Relaxed structures from a DFT study of the gas-phase reaction Hf(CH3O)3Cp + Si(NH2)4 → Hf(NHSi(NH2)3)(CH3O)2Cp + CH3OH; second reactant: a molecular model of an amino group, surface modeled: silicon nitride

They can include metastable forms and fragments. Learned potentials proposed many of the starting structures.

The reactants' complex (8 C, 22 H, 1 Hf, 4 N, 3 O and 1 Si atoms, singlet), relaxed in ωB97X-D3(BJ):
39
pbc="F F F"
Hf -0.072 0.369 -0.138
C 0.015 0.402 2.934
H -0.271 -0.143 3.856
H -0.313 1.455 3.069
H 1.123 0.419 2.889
O -0.555 -0.189 1.806
C 2.607 2.087 0.423
H 2.331 2.948 -0.218
H 2.574 2.432 1.475
H 3.657 1.827 0.191
O 1.771 0.995 0.223
C 1.042 0.057 -3.014
H 1.244 -0.7 -3.797
H 2.022 0.423 -2.645
H 0.548 0.915 -3.517
O 0.259 -0.481 -1.993
C -0.608 2.827 0.226
H 0.04 3.376 0.909
C -0.399 2.659 -1.173
H 0.436 3.056 -1.749
C -1.454 1.87 -1.678
H -1.568 1.537 -2.708
C -2.302 1.526 -0.594
H -3.209 0.924 -0.657
C -1.787 2.138 0.577
H -2.198 2.042 1.581
N -1.558 -1.517 -0.292
H -2.399 -1.42 0.261
H -1.771 -1.606 -1.278
Si -0.384 -2.678 0.331
N -0.185 -4.074 -0.631
H 0.463 -4.071 -1.402
H -0.955 -4.703 -0.797
N 1.088 -1.747 0.257
H 1.681 -1.817 -0.557
H 1.63 -1.655 1.104
N -0.911 -3.133 1.879
H -1.076 -2.382 2.535
H -0.556 -3.971 2.311
